Relaxed surfaces of Hg3ZnSe4 (I-42m)

Miller indices refer to the conventional cell with roughly a = 6.1 Å, c = 12.1 Å. A slab's termination, or an adsorbate's site, needn't be the most stable one. Unless it was free, the lattice is the bulk crystal's, which may come from another functional.

A (001) slab (9 Hg, 12 Se and 3 Zn atoms), relaxed in r2SCAN:
24
Lattice="6.0513 0 0 0 6.0513 0 0 0 32.2546" pbc="T T F"
Hg 0 3.026 8.351
Se 1.829 1.411 8.572
Se 4.223 4.64 8.572
Hg 0 0 10.055
Zn 3.026 3.026 10.064
Se 4.468 1.629 11.515
Se 1.584 4.423 11.515
Hg 3.026 0 13.058
Hg 0 3.026 13.155
Se 1.433 1.405 14.7
Se 4.618 4.647 14.7
Zn 0 0 16.127
Hg 3.026 3.026 16.127
Se 4.618 1.405 17.554
Se 1.433 4.647 17.554
Hg 0 3.026 19.099
Hg 3.026 0 19.197
Se 1.584 1.629 20.74
Se 4.468 4.423 20.74
Hg 0 0 22.2
Zn 3.026 3.026 22.191
Se 4.223 1.411 23.683
Se 1.829 4.64 23.683
Hg 0 3.026 23.903

A (001) slab (9 Hg, 12 Se and 3 Zn atoms), relaxed in r2SCAN with the first 12 atoms held:
24
Lattice="6.0513 0 0 0 6.0513 0 0 0 30.8289" pbc="T T F"
Se 1.418 1.418 11.683
Se 4.633 4.633 11.683
Zn 0 0 13.108
Hg 3.026 3.026 13.108
Se 4.633 1.418 14.534
Se 1.418 4.633 14.534
Hg 3.026 0 16.127
Hg 0 3.026 16.127
Se 1.607 1.607 17.721
Se 4.444 4.444 17.721
Hg 0 0 19.146
Zn 3.026 3.026 19.146
Hg 0 0 5.295
Se 4.62 1.431 8.421
Zn 3.026 3.026 8.369
Se 1.431 4.62 8.421
Hg 3.026 0 10.075
Hg 0 3.026 10.075
Se 4.418 1.633 20.56
Se 1.633 4.418 20.56
Hg 3.026 0 22.181
Hg 0 3.026 22.181
Se 0.844 0.844 23.653
Se 5.208 5.208 23.653

A (110) slab (9 Hg, 12 Se and 3 Zn atoms), relaxed in r2SCAN with the first 8 atoms held:
24
Lattice="7.4006 0 0 -2.4526 6.9824 0 0 0 24.9709" pbc="T T F"
Se 6.237 0.824 11.349
Hg 3.7 0 11.482
Hg -1.226 3.491 11.482
Se 1.311 4.316 11.616
Hg 0 0 13.622
Se 2.477 1.03 13.622
Zn 2.474 3.491 13.622
Se 4.797 4.304 13.622
Se 1.326 4.305 6.923
Se 6.338 0.753 7.179
Hg -0.915 3.278 7.75
Hg 1.553 6.76 7.75
Hg 2.362 3.57 9.231
Zn 7.358 0.03 9.266
Se 2.287 0.865 9.376
Se 4.89 4.538 9.376
Se 1.269 4.345 15.585
Se 6.151 0.885 15.832
Hg 3.585 0.022 15.891
Hg 6.115 3.593 15.891
Zn -2.193 6.798 17.33
Hg 2.832 3.238 17.429
Se 2.332 0.766 18.098
Se 4.998 4.528 18.098

A (102) slab (15 Hg, 20 Se and 5 Zn atoms), relaxed in r2SCAN:
40
Lattice="6.0513 0 0 0 17.0972 0 0 0 22.9407" pbc="T T F"
Se 4.512 8.561 6.886
Se 4.489 13.022 7.027
Se 4.409 16.921 7.018
Se 4.721 4.248 7.158
Hg 3.379 2.107 7.719
Hg 3.337 6.384 7.722
Hg 3.382 10.765 7.67
Zn 3.305 14.949 7.806
Hg 5.879 8.564 9.137
Hg 5.901 0.002 9.177
Se 1.321 2.234 9.349
Zn 5.948 4.253 9.264
Se 1.285 6.302 9.336
Hg 5.9 12.803 9.26
Se 1.48 14.96 9.327
Se 1.474 10.671 9.469
Se 4.589 4.268 11.354
Hg 2.997 6.412 11.403
Se 4.389 8.687 11.427
Hg 2.969 2.123 11.47
Zn 2.908 10.672 11.47
Se 4.389 12.657 11.514
Hg 2.997 14.932 11.537
Se 4.589 17.076 11.587
Se 1.474 10.673 13.472
Se 1.321 2.012 13.592
Se 1.48 6.384 13.614
Se 1.285 15.042 13.605
Hg 5.9 8.541 13.681
Zn 5.948 17.09 13.677
Hg 5.901 4.244 13.764
Hg 5.879 12.779 13.804
Zn 3.305 6.395 15.135
Hg 3.379 2.14 15.221
Hg 3.337 14.96 15.218
Hg 3.382 10.579 15.271
Se 4.721 17.095 15.783
Se 4.409 4.423 15.922
Se 4.489 8.322 15.914
Se 4.512 12.783 16.054

A (101) slab (18 Hg, 24 Se and 6 Zn atoms), relaxed in r2SCAN:
48
Lattice="6.0513 0 0 0 13.5077 0 0 0 30.3704" pbc="T T F"
Se 4.969 4.755 7.547
Se 1.786 11.294 7.758
Hg 6.013 12.861 8.205
Hg 3.105 3.893 8.819
Se 1.57 7.196 8.88
Se 4.167 0.701 9.111
Hg 0.305 9.388 9.07
Zn 5.983 5.49 9.574
Zn 2.992 12.124 9.756
Se 1.279 3.493 10.484
Se 4.379 10.209 10.51
Hg 2.905 7.882 11
Hg 5.894 1.185 11.118
Se 4.669 6.016 11.646
Se 1.557 12.739 11.688
Hg 2.968 4.096 12.47
Hg 6.017 10.736 12.606
Se 1.646 8.772 13.235
Se 4.622 2.095 13.274
Hg 3.007 0.056 13.785
Hg 0.002 6.745 13.798
Se 1.418 4.609 14.59
Se 4.388 11.391 14.591
Zn 6.05 2.7 15.202
Zn 3.025 9.428 15.169
Se 1.362 0.738 15.78
Se 4.443 7.519 15.78
Hg 3.027 5.384 16.572
Hg 6.032 12.072 16.586
Se 4.672 3.356 17.135
Se 1.597 10.034 17.096
Hg 2.991 1.393 17.764
Hg 5.994 8.033 17.9
Se 1.643 6.113 18.725
Se 4.582 12.897 18.682
Hg 2.869 10.943 19.252
Hg 5.931 4.246 19.371
Se 1.354 1.92 19.861
Se 4.305 8.636 19.886
Zn 6.018 0.005 20.615
Zn 2.958 6.639 20.797
Hg 3.331 2.741 21.3
Se 1.141 11.427 21.259
Se 4.596 4.933 21.49
Hg 0.08 8.236 21.551
Hg 2.987 12.776 22.166
Se 4.812 0.835 22.612
Se 1.943 7.374 22.824
